Relaxed structures: CdPd on amorphous HfO2

The learned potential PET-MAD made the oxide and the electrode by melting and quenching. DFT then relaxed the atoms toward forces of 0.1 eV/Å.

A periodic stack of oxide and electrode (Cd34Hf42O84Pd33), relaxed in r2SCAN:
193
Lattice="10.5 0 0 0 10.5 0 0 0 27.2072" pbc="T T T"
Hf 1.707 1.055 0.176
O 8.421 4.873 0.518
Hf 0.471 8.222 0.539
Hf 8.367 0.82 0.695
O 10.264 1.726 0.688
O 6.375 1.703 0.975
O 1.827 9.72 1.071
O 0.477 4.303 1.313
O 9.61 9.553 1.268
O 2.031 7.289 1.539
O 7.425 6.97 1.644
O 4.537 9.201 1.691
O 2.944 4.956 1.767
O 7.267 9.842 1.831
O 6.237 4.298 1.909
O 10.134 7.033 2.032
O 1.884 1.904 2.094
O 8.426 2.619 2.218
Hf 10.454 2.775 2.615
Hf 8.026 5.108 2.553
Hf 1.326 5.656 2.684
Hf 8.612 8.333 2.687
Hf 2.807 8.762 2.719
Hf 6.224 2.501 2.918
O 4.597 1.04 3.015
Hf 5.816 9.944 3.196
O 9.855 4.635 3.517
Hf 2.913 1.958 3.77
O 2.016 10.31 3.792
O 1.686 3.709 3.97
O 8.322 6.523 3.995
O 4.626 3.209 4.095
O 2.04 7.246 4.094
O 4.415 8.726 4.139
O 6.978 1.022 4.152
O 9.988 1.62 4.216
O 7.296 3.78 4.335
O 7.052 8.673 4.274
O 9.685 9.16 4.279
Hf 0.511 0.087 5.111
Hf 9.246 5.471 5.438
Hf 8.238 2.085 5.474
O 1.885 1.68 5.577
O 5.939 5.838 5.615
Hf 5.365 7.695 5.587
O 0.745 5.593 5.735
Hf 5.399 3.969 5.755
Hf 8.328 8.958 5.89
O 9.489 3.579 6.148
Hf 1.815 7.315 6.086
Hf 1.56 3.658 6.169
O 9.037 0.323 6.272
O 3.463 4.047 6.342
O 1.097 9.115 6.427
O 9.1 7.234 6.506
O 6.633 2.63 6.636
O 3.683 7.44 6.599
O 6.485 8.783 6.769
Cd 4.887 9.534 8.515
Cd 1.507 9.848 8.648
Pd 1.095 2.335 8.677
Pd 1.862 4.969 8.779
Cd 9.684 4.42 8.853
Cd 8.425 7.859 8.913
Cd 6.831 2.546 8.98
Cd 4.446 6.232 9.079
Cd 3.645 2.614 9.413
Pd 7.203 5.472 9.459
Pd 7.329 10.314 9.727
Cd 9.448 1.455 10.04
Cd 0.846 6.966 10.34
Pd 6.035 8.007 10.497
Pd 3.175 8.47 10.491
Pd 10.069 9.386 10.594
Pd 1.9 0.734 10.881
Pd 5.448 3.985 10.856
Cd 4.931 0.012 11.274
Cd 1.342 3.384 11.315
Pd 3.112 5.463 11.279
Pd 8.558 7.013 11.445
Pd 7.054 1.756 11.744
Cd 8.327 4.239 11.713
Pd 3.771 2.264 12.335
Cd 5.644 6.197 12.408
Cd 7.932 9.689 12.464
Pd 0.149 5.474 12.582
Cd 0.147 0.434 13.032
Pd 0.114 8.167 13.038
Cd 2.829 7.405 13.124
Pd 2.939 10.142 13.15
Pd 5.433 8.68 13.371
Cd 5.903 3.592 13.541
Pd 2.589 4.444 13.766
Cd 0.171 3.177 14.063
Cd 8.195 7.305 14.143
Pd 8.35 1.7 14.25
Cd 5.679 0.777 14.374
Pd 8.416 4.631 14.408
Cd 2.715 1.666 14.979
Cd 0.454 6.259 15.219
Pd 9.099 9.639 15.17
Cd 1.314 9.257 15.29
Cd 5.991 6.21 15.544
Pd 3.183 6.716 15.698
Pd 3.908 9.482 15.68
Cd 4.088 4.102 15.943
Pd 6.516 8.965 15.868
Pd 0.167 1.29 16.07
Pd 6.683 3.305 16.096
Pd 1.378 3.896 16.416
Pd 8.636 6.261 16.785
Cd 7.705 0.916 16.936
Pd 4.695 1.55 16.963
Cd 9.195 3.547 17.037
Pd 0.194 8.181 17.462
Pd 2.358 10.403 17.833
Pd 5.637 7.012 18.114
Cd 8.046 8.551 18.051
Pd 3.262 5.178 18.215
Cd 2.847 7.798 18.217
Cd 5.147 9.723 18.201
Cd 0.48 5.622 18.327
Cd 10.237 0.174 18.515
Cd 2.547 2.549 18.458
Cd 5.744 4.132 18.499
O 7.505 4.742 19.815
O 2.932 1.773 20.621
O 0.68 5.983 20.634
Hf 7.498 6.586 20.621
Hf 2.344 10.375 20.819
O 5.589 6.886 20.913
O 7.892 1.25 21.017
O 9.865 3.446 20.976
O 9.079 7.892 20.993
O 0.293 9.854 21.02
O 2.615 8.313 21.05
O 4.403 10.116 21.141
Hf 7.938 3.306 21.207
O 5.697 2.724 21.304
Hf 0.613 7.801 21.36
O 6.816 9.329 21.352
Hf 0.934 4.324 21.717
Hf 6.05 0.696 21.839
O 3.059 4.671 21.787
Hf 4.686 8.259 21.918
Hf 8.759 9.89 21.894
Hf 3.792 2.79 22.079
O 7.815 5.531 22.26
O 1.629 2.611 22.604
O 2.11 10.373 22.974
O 9.669 0.838 23.196
O 7.983 3.237 23.213
O 4.632 1.326 23.277
O 7.248 0.392 23.446
O 0.759 7.841 23.353
O 1.029 5.277 23.488
O 3.438 7.452 23.508
O 8.809 8.819 23.551
Hf 3.152 5.352 23.729
O 5.244 5.612 23.671
O 5.596 8.675 23.7
Hf 0.868 1.351 23.889
Hf 7.161 4.995 24.078
O 3.564 3.437 24.168
Hf 2.189 8.942 24.468
Hf 8.272 1.811 24.645
O 7.241 7.049 24.732
Hf 7.332 9.238 24.752
Hf 10.473 6.568 24.895
O 10.165 2.579 24.99
O 6.409 3.055 25.058
Hf 5.088 7.155 25.107
Hf 4.667 2.022 25.235
O 8.936 5.16 25.222
O 1.361 0.137 25.5
O 5.883 0.376 25.625
O 3.493 5.899 25.709
O 3.794 8.755 25.773
O 1.245 7.888 25.856
O 8.418 0.094 25.988
O 0.868 5.345 26.2
O 6.199 5.452 26.236
O 9.39 7.597 26.405
O 6.28 8.323 26.533
O 8.252 2.599 26.609
O 1.717 2.932 26.56
O 3.645 0.933 26.742
Hf 10.104 3.771 26.674
O 4.492 3.434 26.844
Hf 7.711 6.658 26.864
Hf 4.877 9.84 27
Hf 2.794 4.554 27.082
Hf 6.532 3.634 27.197

A periodic stack of oxide and electrode (Cd34Hf42O84Pd33), relaxed in r2SCAN:
193
Lattice="10.5 0 0 0 10.5 0 0 0 27.3435" pbc="T T T"
O 7.219 0.949 0.033
O 3.765 3.867 0.004
O 9.886 0.21 0.208
Hf 3.066 1.902 0.296
O 1.838 5.873 0.538
O 8.797 3.437 0.555
Hf 6.125 7.037 0.562
Hf 5.629 10.361 0.635
Hf 6.842 2.868 0.653
O 4.504 8.629 0.901
O 4.334 6.209 1.042
O 1.62 8.489 0.973
O 7.137 8.856 1.088
O 9.954 5.504 1.325
O 4.997 1.824 1.359
O 9.71 8.273 1.415
O 2.466 0.506 1.679
Hf 0.228 3.64 1.694
Hf 0.38 10.025 1.786
O 7.511 6.3 1.903
O 2.289 3.104 2.001
Hf 3.896 4.513 2.079
Hf 0.704 6.895 2.113
O 5.857 4.065 2.204
O 0.123 1.677 2.374
O 7.449 2.193 2.594
O 5.627 10.338 2.69
Hf 8.102 8.217 2.869
O 9.035 10.161 2.894
O 1.076 5.07 3.235
O 2.543 7.527 3.182
Hf 4.145 8.945 3.202
Hf 7.436 4.634 3.433
O 5.754 7.835 3.433
Hf 2.253 1.517 3.488
Hf 5.706 1.704 3.555
O 9.298 3.684 3.626
O 9.781 7.298 3.731
Hf 9.044 1.464 3.771
O 3.934 2.803 3.799
O 3.934 5.357 3.838
O 1.2 10.109 3.757
O 3.827 0.322 4.319
O 7.473 6.196 4.609
O 6.245 3.655 4.732
O 0.995 2.353 4.782
O 7.775 8.718 4.822
O 7.215 1.055 4.864
Hf 0.581 4.26 5.013
Hf 2.876 6.674 5.039
O 3.963 8.394 5.229
O 9.655 0.565 5.523
Hf 4.382 3.995 5.492
Hf 5.989 7.551 5.549
Hf 0.694 9.504 5.612
Hf 9.123 6.997 5.733
O 1.124 7.517 5.664
O 2.37 4.744 5.792
O 9.79 5.199 6.132
O 4.74 5.996 6.093
Hf 7.878 10.175 6.24
Hf 4.09 0.153 6.402
O 4.377 2.107 6.38
O 5.866 9.616 6.378
O 2.085 10.39 6.613
O 9.547 8.827 6.651
O 7.427 7.225 6.923
Cd 10.415 1.542 7.736
Pd 0.244 3.981 8.709
Cd 2.242 7.03 8.708
Cd 8.241 8.168 8.739
Pd 3.071 9.666 8.889
Pd 8.285 0.334 9.023
Cd 8.229 3.064 9.337
Cd 2.479 2.462 9.384
Cd 5.76 9.833 9.515
Pd 10.221 6.574 9.61
Cd 7.627 5.875 10.331
Cd 0.111 9.435 10.426
Pd 0.009 1.736 10.465
Cd 4.635 4.8 10.549
Pd 1.943 5.01 10.498
Cd 3.855 8.035 11.035
Cd 5.111 1.755 11.152
Pd 2.752 0.383 11.252
Pd 7.942 8.476 11.344
Pd 9.797 4.421 11.362
Pd 6.979 3.658 11.722
Cd 8.161 0.667 11.813
Cd 0.523 6.878 12.114
Pd 2.764 2.97 12.261
Pd 5.88 6.442 12.405
Pd 5.583 9.725 12.397
Pd 3.043 5.969 12.809
Cd 0.697 1.042 12.986
Pd 2.136 8.958 13.1
Pd 9.055 2.682 13.43
Pd 9.856 9 13.382
Cd 8.434 5.482 13.636
Pd 6.435 1.685 13.67
Cd 4.902 4.006 13.671
Cd 0.857 4.327 13.731
Cd 3.713 0.715 13.913
Cd 7.296 8.229 14.051
Cd 4.322 7.9 14.393
Cd 8.436 0.26 15.132
Cd 1.151 7.181 15.072
Pd 6.129 5.877 15.172
Pd 5.725 10.088 15.411
Pd 3.254 5.428 15.464
Cd 0.857 10.066 15.454
Cd 2.397 2.802 15.691
Cd 7.638 3.322 15.723
Pd 10.286 2.237 15.856
Pd 5.018 2.328 15.939
Pd 10.037 5.08 16.041
Pd 9.075 7.783 16.137
Pd 3.248 0.238 16.733
Pd 3.625 7.856 17.108
Cd 6.39 7.994 17.104
Pd 7.629 5.57 17.377
Pd 0.929 8.405 17.624
Cd 4.934 5.341 17.692
Pd 8.422 1.058 17.784
Cd 1.992 5.722 17.873
Cd 5.83 0.353 18.05
Cd 0.563 0.558 18.169
Pd 6.412 3.063 18.167
Pd 1.124 3.152 18.218
Cd 3.747 2.574 18.452
Pd 9.929 6.263 18.496
Cd 9.039 3.594 18.741
Cd 8.849 8.943 18.692
Cd 2.924 9.492 19.152
O 2.992 0.846 20.527
O 7.747 4.49 20.607
O 0.181 6.543 20.59
O 7.876 8.075 20.813
Hf 1.571 2.258 21.015
Hf 8.661 6.262 20.99
O 5.715 10.113 21.226
O 2.029 4.161 21.423
O 10.299 1.94 21.662
O 4.948 2.917 21.896
Hf 4.389 0.823 21.987
Hf 6.666 4.066 22.216
Hf 1.231 5.971 22.168
Hf 7.165 9.22 22.29
O 9.251 9.896 22.409
O 7.153 5.987 22.566
O 9.733 5.812 22.719
O 3.288 6.063 22.659
O 2.616 1.993 22.837
O 3.316 9.647 22.988
O 8.155 3.168 23.126
Hf 3.417 3.923 23.051
O 7.184 0.647 23.236
Hf 9.184 1.278 23.174
O 1.343 7.734 23.27
O 5.57 8.063 23.39
O 5.317 4.655 23.823
Hf 3.537 7.759 23.777
O 1.244 4.704 23.921
O 8.228 8.189 23.895
Hf 10.272 8.843 23.889
O 4.779 0.982 24.047
Hf 9.576 4.452 24.156
O 0.662 0.154 24.266
Hf 6.897 6.85 24.453
O 10.134 2.582 24.577
Hf 3.048 0.208 24.748
O 3.286 3.578 25.034
O 7.924 5.139 25.079
O 8.704 0.47 25.248
Hf 6.492 0.877 25.187
O 2.873 6.351 25.509
O 3.185 8.848 25.527
Hf 5.087 4.485 25.816
O 10.067 8.559 25.796
O 6.206 2.794 25.939
O 5.396 6.62 25.904
Hf 0.055 1.281 25.996
Hf 1.791 4.736 25.995
O 10.282 5.17 25.96
O 6.492 9.53 25.996
O 1.956 0.848 26.317
O 4.396 0.688 26.509
O 7.833 7.245 26.58
Hf 8.496 9.299 26.762
O 1.004 2.997 27.143
Hf 8.634 5.428 27.13
Hf 3.01 7.512 27.249
O 6.593 4.887 27.298

A periodic stack of oxide and electrode (Cd34Hf42O84Pd33), relaxed in r2SCAN:
193
Lattice="10.5 0 0 0 10.5 0 0 0 26.2438" pbc="T T T"
O 5.268 3.754 0.14
Hf 0.901 0.706 0.387
O 6.601 5.787 0.448
O 0.488 9.22 0.382
O 2.973 7.504 0.539
Hf 4.488 5.801 0.605
O 9.139 7.444 0.629
O 7.151 9.201 0.614
O 9.054 0.579 0.69
Hf 7.581 4.031 0.969
Hf 3.623 2.873 1.104
O 5.221 1.218 1.256
Hf 0.854 7.434 1.255
Hf 7.285 7.416 1.413
O 1.63 3.499 1.667
O 2.362 10.348 1.728
Hf 3.906 9.079 1.794
O 9.376 3.475 1.916
O 5.239 7.369 2.092
O 4.002 4.662 2.196
O 0.41 1.125 2.357
O 7.165 2.628 2.544
O 0.258 5.971 2.51
Hf 8.905 1.364 2.579
O 7.151 5.298 2.839
O 10.397 8.531 2.867
O 3.795 2.242 3.036
O 2.44 8.141 3.035
O 7.396 0.155 3.211
Hf 5.658 1.379 3.282
Hf 0.367 3.985 3.333
O 7.782 7.801 3.336
Hf 1.069 10.048 3.43
O 4.589 10.004 3.442
Hf 9.658 7.054 4.145
Hf 3.56 3.961 4.155
Hf 6.072 6.678 4.178
O 9.326 2.633 4.261
O 1.898 5.114 4.296
O 1.636 2.723 4.45
Hf 7.691 4.013 4.406
O 9.706 0.142 4.452
O 9.481 5.08 4.533
O 5.653 3.19 4.553
O 4.309 5.883 4.564
Hf 2.524 6.991 4.664
O 2.244 0.005 5.013
Hf 7.676 9.561 4.974
O 5.956 8.445 5.202
O 5.946 0.667 5.296
O 0.727 7.513 5.294
O 7.002 5.583 5.483
Hf 4.262 9.779 5.505
O 8.713 7.995 5.686
Hf 9.273 1.56 6.007
O 3.379 8.116 5.996
Hf 2.166 1.772 6.08
O 3.627 3.269 6.125
O 7.639 2.834 6.23
Hf 5.412 2.286 6.48
O 8.183 0.072 6.625
O 3.91 0.86 6.758
O 0.435 1.808 6.987
Cd 7.719 6.818 7.434
Cd 0.335 8.367 7.351
Pd 5.585 8.565 7.671
Cd 7.561 3.813 8.424
Cd 7.107 0.232 8.8
Cd 2.767 4.951 8.998
Pd 5.499 5.487 9.083
Pd 5.328 2.478 9.17
Pd 3.548 7.571 9.228
Pd 9.062 8.625 9.408
Cd 4.16 10.275 9.377
Pd 0.73 6.699 9.456
Pd 1.49 9.496 9.546
Cd 10.257 3.984 9.789
Pd 8.383 5.968 9.835
Cd 9.956 0.617 10.034
Cd 2.249 1.964 10.14
Cd 6.358 7.997 10.103
Pd 7.971 2.331 10.718
Pd 4.024 3.885 11.132
Cd 6.6 4.64 11.494
Pd 7.68 10.076 11.481
Cd 2.243 7.816 11.59
Cd 5.409 1.416 11.734
Pd 1.416 5.054 11.702
Pd 4.632 6.517 11.685
Cd 9.854 7.33 11.738
Pd 0.005 2.293 12.129
Pd 2.05 0.127 12.175
Pd 4.737 9.234 12.182
Pd 9.109 4.723 12.364
Pd 7.275 7.288 12.504
Pd 2.534 2.802 13.031
Cd 9.907 10.108 13.098
Cd 8.053 2.268 13.56
Pd 5.354 3.441 13.628
Cd 3.281 5.398 13.73
Pd 0.929 6.954 13.957
Cd 6.639 10.153 14.005
Pd 4.107 0.814 14.081
Cd 2.824 8.92 14.223
Cd 0.402 4.252 14.322
Cd 5.355 7.429 14.389
Cd 7.355 5.124 14.594
Cd 0.905 1.39 14.718
Cd 8.826 7.849 14.68
Cd 3.453 3.091 15.579
Pd 0.598 9.244 15.67
Pd 6.239 1.863 15.791
Pd 8.681 0.107 15.857
Pd 9.192 2.841 16.073
Pd 4.668 5.492 16.177
Pd 9.518 5.704 16.273
Cd 1.849 6.285 16.523
Cd 3.095 0.43 16.56
Pd 6.966 7.066 16.685
Cd 6.283 9.817 17.011
Pd 1.227 3.674 17.133
Pd 6.956 4.31 17.226
Cd 9.276 8.271 17.542
Cd 0.242 0.891 17.592
Pd 2.121 8.662 17.791
Cd 4.594 7.66 17.93
Cd 4.581 3.275 18.046
Cd 7.676 1.72 18.092
Cd 9.357 4.196 18.485
Pd 4.209 10.245 18.883
O 3.64 5.064 19.537
O 0.891 0.261 19.699
Hf 1.712 4.948 19.716
O 4.14 1.872 19.82
O 0.463 6.547 19.789
O 9.271 8.661 19.883
Hf 0.901 8.755 20.066
O 7.665 1.189 20.311
O 1.422 3.022 20.376
Hf 5.29 5.521 20.524
O 5.098 7.524 20.513
Hf 2.363 1.213 20.687
O 6.225 3.641 20.713
O 9.544 4.415 20.847
Hf 5.802 1.608 21.082
Hf 9.316 6.686 21.189
Hf 8.245 9.85 21.172
O 7.252 5.885 21.32
Hf 4.406 9.143 21.38
O 6.159 10.082 21.421
O 2.265 9.475 21.496
O 1.886 5.082 21.821
O 0.277 7.888 21.868
Hf 7.818 3.994 22.037
O 4.019 0.816 22.105
O 7.872 8.078 22.126
O 9.784 10.363 22.237
Hf 0.556 3.563 22.261
O 4.63 5.668 22.355
O 1.599 1.774 22.595
O 6.708 2.326 22.823
O 9.379 5.661 22.966
O 9.291 2.851 23.057
Hf 6.418 6.917 23.156
O 4.947 8.429 23.236
Hf 0.703 9.317 23.251
Hf 2.948 5.338 23.646
O 3.907 3.379 23.701
O 6.86 4.817 23.689
O 2.234 7.235 23.795
Hf 3.151 1.412 23.922
O 1.219 4.172 24.092
O 2.497 9.955 24.265
Hf 5.77 3.246 24.414
O 10.016 8.178 24.37
O 7.764 0.029 24.645
O 5.055 1.254 24.641
O 10.41 0.194 24.739
Hf 8.988 1.697 24.663
O 7.53 7.36 24.737
Hf 9.261 6.315 24.847
O 4.603 6.402 24.838
Hf 3.595 8.253 24.789
O 7.336 2.432 25.736
O 10.478 2.407 25.806
Hf 9.021 9.286 25.777
O 2.565 1.777 25.909
O 9.024 4.607 25.88
O 0.594 6.188 25.923
Hf 6.182 0.315 25.983
O 2.903 4.691 25.963
Hf 0.838 4.194 26.146
O 4.655 9.431 26.154

A periodic stack of oxide and electrode (Cd34Hf42O84Pd33), relaxed in r2SCAN:
193
Lattice="10.5 0 0 0 10.5 0 0 0 27.072" pbc="T T T"
Hf 5.505 1.75 0.002
Hf 0.658 1.487 0.063
Hf 3.248 9.743 0.058
Hf 8.165 9.611 0.172
O 9.701 8.229 0.457
Hf 5.223 7.059 0.55
O 1.377 5.035 0.698
O 4.479 3.307 0.92
O 6.823 5.805 1.123
O 1.798 0.271 1.178
O 6.95 0.835 1.232
O 6.597 8.637 1.228
O 4.412 0.538 1.423
O 3.777 5.849 1.432
O 10.153 2.349 1.605
O 9.326 5.018 1.611
O 3.843 8.394 1.558
O 1.132 7.344 1.79
O 9.005 10.056 2.048
O 2.162 2.744 2.204
Hf 0.555 4.072 2.299
Hf 8.423 1.607 2.552
Hf 10.127 8.475 2.573
Hf 3.878 4.054 2.675
Hf 5.971 10.003 2.679
O 7.713 3.412 2.827
Hf 2.79 0.835 3.01
Hf 7.567 5.338 2.979
Hf 2.78 7.314 3.046
O 8.934 6.995 3.276
O 1.751 9.4 3.318
O 2.183 5.209 3.367
O 5.47 4.971 3.484
O 7.033 0.804 3.804
O 4.329 10.172 3.878
O 3.917 2.501 4.022
O 9.532 1.175 4.161
O 0.05 3.946 4.283
O 4.399 7.327 4.288
O 6.733 8.904 4.318
O 9.82 8.994 4.595
O 1.737 1.085 4.767
O 1.593 7.341 4.767
O 7.319 5.878 5.004
Hf 1.256 5.296 5.333
Hf 1.333 9.487 5.311
Hf 5.276 5.737 5.432
Hf 8.76 7.282 5.381
Hf 8.101 10.367 5.394
Hf 10.478 2.041 5.635
Hf 5.003 9.009 5.556
O 3.333 5.038 5.786
Hf 3.481 2.952 5.927
O 10.149 6.141 6.147
O 5.512 3.7 6.175
O 1.471 3.353 6.342
O 3.087 9.369 6.267
O 6.209 0.075 6.368
O 8.299 1.756 6.375
O 0.11 0.211 6.501
O 5.437 7.346 6.643
O 8.273 8.722 6.625
Hf 6.317 2.035 7.045
O 4.239 1.664 7.166
Cd 3.258 10.378 8.345
Cd 10.278 10.492 8.69
Cd 5.465 7.452 8.882
Cd 8.827 4.17 9.088
Cd 8.757 7.554 9.332
Cd 7.299 0.03 9.541
Cd 4.519 4.301 9.503
Cd 2.518 6.466 9.468
Pd 6.654 2.606 9.647
Cd 1.13 3.386 9.695
Pd 0.812 8.524 10.162
Pd 1.767 0.853 10.397
Pd 6.889 5.598 10.367
Pd 0.057 5.846 10.447
Pd 9.505 1.779 10.518
Pd 3.66 8.805 10.474
Cd 4.587 0.885 10.924
Pd 6.727 8.413 11.076
Pd 2.677 4.555 11.604
Cd 9.23 9.575 11.678
Pd 5.174 3.373 11.985
Cd 4.77 6.676 11.96
Cd 7.869 3.482 12.054
Pd 7.04 0.808 12.282
Pd 2.024 7.083 12.273
Pd 10.447 3.828 12.352
Cd 1.709 9.725 12.508
Cd 2.056 2.266 12.971
Cd 9.9 6.632 13.05
Pd 4.475 9.316 13.084
Pd 10.002 1.104 13.31
Pd 7.107 5.912 13.255
Cd 7.178 8.817 13.724
Cd 4.775 1.529 13.953
Cd 4.365 4.799 14.095
Pd 1.56 5.04 14.183
Pd 6.8 3.331 14.502
Pd 2.294 0.206 14.927
Cd 9.335 4.365 14.924
Cd 2.713 7.965 14.863
Cd 10.165 9.284 14.935
Cd 7.674 0.825 15.035
Pd 5.374 7.357 15.103
Pd 8.352 7.018 15.456
Pd 2.851 2.917 15.556
Pd 5.034 10.089 15.741
Cd 0.281 1.817 15.906
Pd 0.507 6.852 16.018
Cd 6.31 5.208 16.396
Pd 3.254 5.709 16.364
Pd 5.306 2.565 16.786
Pd 7.355 9.109 16.837
Pd 0.893 4.309 16.931
Pd 8.176 2.562 17.057
Cd 3.201 0.737 17.471
Pd 1.129 9.473 17.458
Pd 8.852 5.177 17.584
Cd 4.654 8.266 17.669
Cd 9.237 0.264 18.092
Cd 9.465 7.813 18.119
Cd 6.279 0.623 18.341
Cd 3.159 3.552 18.319
Cd 1.893 6.767 18.437
Pd 6.942 6.901 18.573
Pd 4.534 5.799 18.765
Cd 6.643 3.936 18.946
Cd 10.124 3.133 18.976
Hf 1.139 9.748 20.173
O 0.468 7.871 20.261
O 1.3 1.304 20.65
O 5.04 0.689 20.845
O 3.499 3.315 20.788
O 3.004 9.642 20.949
O 8.844 5.796 20.994
O 6.853 8.936 21.041
O 9.989 3.16 21.17
O 6.737 3.599 21.201
Hf 3.177 1.428 21.343
Hf 3.66 5.278 21.323
Hf 7.048 6.943 21.378
O 4.918 7.124 21.37
O 10.04 10.202 21.39
O 1.818 5.756 21.626
O 8.001 1.305 21.661
Hf 4.876 9.151 21.759
Hf 0.111 6.756 21.869
Hf 6.156 1.895 22.141
Hf 8.483 4.126 22.098
Hf 8.254 9.893 22.299
Hf 10.468 1.593 22.351
O 8.775 7.835 22.546
O 7.148 5.558 23.007
O 1.871 0.519 23.093
O 4.167 1.852 23.051
O 4.419 4.92 23.079
O 6.252 10.447 23.078
O 0.866 8.031 23.262
O 9.815 5.482 23.425
O 6.436 7.899 23.513
O 1.393 2.938 23.567
O 9.337 2.943 23.628
O 3.958 9.118 23.623
O 9.172 0.415 23.832
O 6.739 2.832 23.921
Hf 2.022 9.236 24.164
Hf 8.181 6.853 24.346
Hf 5.636 4.542 24.513
Hf 2.847 1.85 24.609
Hf 0.342 4.261 24.71
Hf 5.883 9.34 24.796
Hf 8.33 1.86 25.123
O 4.271 3.241 25.411
O 1.78 5.521 25.394
O 7.165 5.541 25.493
O 1.767 0.305 25.627
O 7.689 8.434 25.599
O 6.887 0.41 25.793
O 4.258 0.606 25.862
O 9.612 5.995 25.935
O 9.636 3.295 26.085
O 4.67 5.752 26.054
O 1.96 8.316 26.128
O 1.827 2.879 26.182
O 4.768 8.527 26.264
O 9.423 0.669 26.536
O 7.104 3.02 26.602
Hf 3.146 4.581 26.689
Hf 0.714 6.864 26.919
Hf 8.252 4.714 26.996
